Relaxed structures from a DFT study of the 180° domain wall on (10-10) in R3c LiTaO3

They can include metastable forms and reference structures, such as a clean host or a free molecule. Learned potentials proposed many of the starting structures, and made any amorphous part.

The unit cell (LiTaO3), relaxed in r2SCAN+rVV10:
{"group": "R3c", "cell": {"a": 5.065, "c": 13.852}, "sites": [["Li", "6a", 0, 0, 0.2014], ["O", "18b", 0.0116, 0.375, 0.7508], ["Ta", "6a", 0, 0, 0.4863]]}

The unit cell (LiTaO3), relaxed in LDA:
{"group": "R3c", "cell": {"a": 5.023, "c": 13.749}, "sites": [["Li", "6a", 0, 0, 0.2989], ["O", "18b", 0.0407, 0.3457, 0.5827], ["Ta", "6a", 0, 0, 0.013]]}

The unit cell (LiTaO3), relaxed in HSE06:
{"group": "R3c", "cell": {"a": 5.087, "c": 13.867}, "sites": [["Li", "6a", 0, 0, 0.2024], ["O", "18b", 0.0106, 0.3788, 0.7504], ["Ta", "6a", 0, 0, 0.4863]]}

The unit cell (LiTaO3), relaxed in r2SCAN:
{"group": "R3c", "cell": {"a": 5.086, "c": 13.886}, "sites": [["Li", "6a", 0, 0, 0.2982], ["O", "18b", 0.0437, 0.3443, 0.5827], ["Ta", "6a", 0, 0, 0.0138]]}

The unit cell (LiTaO3), relaxed in PBEsol:
{"group": "R3c", "cell": {"a": 5.087, "c": 13.858}, "sites": [["Li", "6a", 0, 0, 0.298], ["O", "18b", 0.0446, 0.3446, 0.5829], ["Ta", "6a", 0, 0, 0.0134]]}
